Relaxed crystal structures

Sc4N (P4/mmm), relaxed in r2SCAN:
{"group": "P4/mmm", "cell": {"a": 3.298, "c": 8.865}, "sites": [["Sc", "1a", 0, 0, 0], ["Sc", "1b", 0, 0, 0.5], ["Sc", "2h", 0.5, 0.5, 0.2459], ["N", "1c", 0.5, 0.5, 0]]}

Sc4N (P-3m1), relaxed in r2SCAN:
{"group": "P-3m1", "cell": {"a": 3.233, "c": 10.797}, "sites": [["N", "1a", 0, 0, 0], ["Sc", "2d", "1/3", "2/3", 0.1137], ["Sc", "2d", "1/3", "2/3", 0.6207]]}

Sc4N (P2/m), relaxed in r2SCAN:
{"group": "P2/m", "cell": {"a": 5.637, "b": 3.268, "c": 5.358, "beta": 90.68}, "sites": [["N", "1a", 0, 0, 0], ["Sc", "2m", 0.3156, 0, 0.2494], ["Sc", "2n", 0.842, 0.5, 0.2294]]}

Sc4N (R-3m), relaxed in r2SCAN:
{"group": "R-3m", "cell": {"a": 3.237, "c": 32.108}, "sites": [["N", "3a", 0, 0, 0], ["Sc", "6c", 0, 0, 0.2954], ["Sc", "6c", 0, 0, 0.1258]]}

Sc4N (R-3m), relaxed in r2SCAN:
{"group": "R-3m", "cell": {"a": 3.237, "c": 223.236}, "sites": [["N", "3a", 0, 0, 0], ["N", "6c", 0, 0, 0.3449], ["N", "6c", 0, 0, 0.6899], ["N", "6c", 0, 0, 0.035], ["Sc", "6c", 0, 0, 0.6724], ["Sc", "6c", 0, 0, 0.0172], ["Sc", "6c", 0, 0, 0.3619], ["Sc", "6c", 0, 0, 0.7066], ["Sc", "6c", 0, 0, 0.0528], ["Sc", "6c", 0, 0, 0.7313], ["Sc", "6c", 0, 0, 0.0767], ["Sc", "6c", 0, 0, 0.7553], ["Sc", "6c", 0, 0, 0.1006], ["Sc", "6c", 0, 0, 0.7793], ["Sc", "6c", 0, 0, 0.1246], ["Sc", "6c", 0, 0, 0.8033], ["Sc", "6c", 0, 0, 0.1486], ["Sc", "6c", 0, 0, 0.8273]]}

Sc4N (P2/m), relaxed in r2SCAN:
{"group": "P2/m", "cell": {"a": 5.608, "b": 3.24, "c": 26.694, "beta": 94.12}, "sites": [["N", "1a", 0, 0, 0], ["N", "2m", 0.6947, 0, 0.0985], ["N", "2n", 0.1977, 0.5, 0.0981], ["Sc", "2m", 0.3361, 0, 0.0514], ["Sc", "2n", 0.8594, 0.5, 0.0491], ["Sc", "2m", 0.0428, 0, 0.1442], ["Sc", "2n", 0.5485, 0.5, 0.1422], ["Sc", "2m", 0.7472, 0, 0.2497], ["Sc", "2n", 0.2477, 0.5, 0.2495], ["Sc", "2m", 0.1149, 0, 0.3489], ["Sc", "2n", 0.6149, 0.5, 0.3488], ["Sc", "2m", 0.816, 0, 0.4502], ["Sc", "2n", 0.316, 0.5, 0.4501]]}

Sc4N (I-43m), relaxed in r2SCAN:
{"group": "I-43m", "cell": {"a": 9.262}, "sites": [["N", "8c", 0.1252, 0.1252, 0.1252], ["Sc", "8c", 0.884, 0.884, 0.884], ["Sc", "24g", 0.1243, 0.1243, 0.3631]]}

Sc4N (C2/m), relaxed in r2SCAN:
{"group": "C2/m", "cell": {"a": 5.619, "b": 9.72, "c": 42.481, "beta": 90.07}, "sites": [["N", "4g", 0, 0.3328, 0], ["N", "4i", 0.3332, 0, 0.061], ["N", "8j", 0.3322, 0.3337, 0.061], ["N", "8j", 0.6651, 0.3333, 0.1224], ["Sc", "4i", 0.6495, 0, 0.0319], ["Sc", "8j", 0.6752, 0.325, 0.031], ["Sc", "4i", 0.014, 0, 0.0895], ["Sc", "8j", 0.9914, 0.3256, 0.0908], ["Sc", "4i", 0.3122, 0, 0.1517], ["Sc", "8j", 0.3416, 0.324, 0.1519], ["Sc", "4i", 0.6645, 0, 0.2152], ["Sc", "8j", 0.6645, 0.3334, 0.2181], ["Sc", "4i", 0.3352, 0, 0.2794], ["Sc", "8j", 0.3302, 0.335, 0.2794], ["Sc", "4i", 0.6652, 0, 0.3429], ["Sc", "8j", 0.6653, 0.3333, 0.3427], ["Sc", "4i", 0.3324, 0, 0.4055], ["Sc", "8j", 0.333, 0.3331, 0.4055], ["Sc", "4i", 0.6663, 0, 0.4685], ["Sc", "8j", 0.6662, 0.3333, 0.4684]]}

Sc4N (Cmce), relaxed in r2SCAN:
{"group": "Cmce", "cell": {"a": 6.382, "b": 11.415, "c": 5.424}, "sites": [["N", "4a", 0, 0, 0], ["Sc", "8f", 0, 0.1675, 0.2025], ["Sc", "8e", 0.25, 0.4309, 0.25]]}

Sc4N (R-3m), relaxed in r2SCAN:
{"group": "R-3m", "cell": {"a": 3.242, "c": 95.72}, "sites": [["Sc", "6c", 0, 0, 0.0392], ["Sc", "6c", 0, 0, 0.0967], ["Sc", "6c", 0, 0, 0.1527], ["Sc", "6c", 0, 0, 0.2085], ["Sc", "6c", 0, 0, 0.2642], ["Sc", "6c", 0, 0, 0.3463], ["N", "3a", 0, 0, 0], ["N", "6c", 0, 0, 0.3057]]}
